Relaxed structures from a DFT study of gaseous Ru(C4H6)(CO)2; name: (butadiene)dicarbonylruthenium

They can include metastable forms and fragments. An ion may have rearranged or come apart. Learned potentials proposed many of the starting structures.

The cation of Ru(C4H6)(CO)2 (6 C, 6 H, 2 O and 1 Ru atoms, charge +1, doublet), relaxed in ωB97X-D3(BJ):
15
pbc="F F F"
Ru 0.61 0.174 0.341
C 0.161 -0.3 -1.937
C -0.954 0.078 -1.219
C -1.361 -0.738 -0.074
C -1.606 -0.113 1.13
H 0.518 -1.337 -1.924
H 0.573 0.355 -2.71
H -1.404 1.068 -1.362
H -1.267 -1.83 -0.13
H -1.865 0.953 1.173
H -1.778 -0.7 2.037
C 1.177 0.192 2.196
O 1.489 0.192 3.282
C 2.35 0.815 -0.226
O 3.356 1.193 -0.576

The anion of Ru(C4H6)(CO)2 (6 C, 6 H, 2 O and 1 Ru atoms, charge -1, doublet), relaxed in ωB97X-D3(BJ):
15
pbc="F F F"
Ru -0.093 -0.011 -0.849
C 1.769 0.183 0.341
C 0.828 1.204 0.724
C -0.472 0.802 1.131
C -0.784 -0.607 1.14
H 1.879 -0.707 0.974
H 2.711 0.521 -0.107
H 1.036 2.269 0.568
H -1.241 1.565 1.296
H -1.832 -0.879 1.315
H -0.07 -1.31 1.587
C -1.699 0.427 -1.699
O -2.73 0.652 -2.2
C 0.247 -1.551 -1.835
O 0.451 -2.559 -2.385
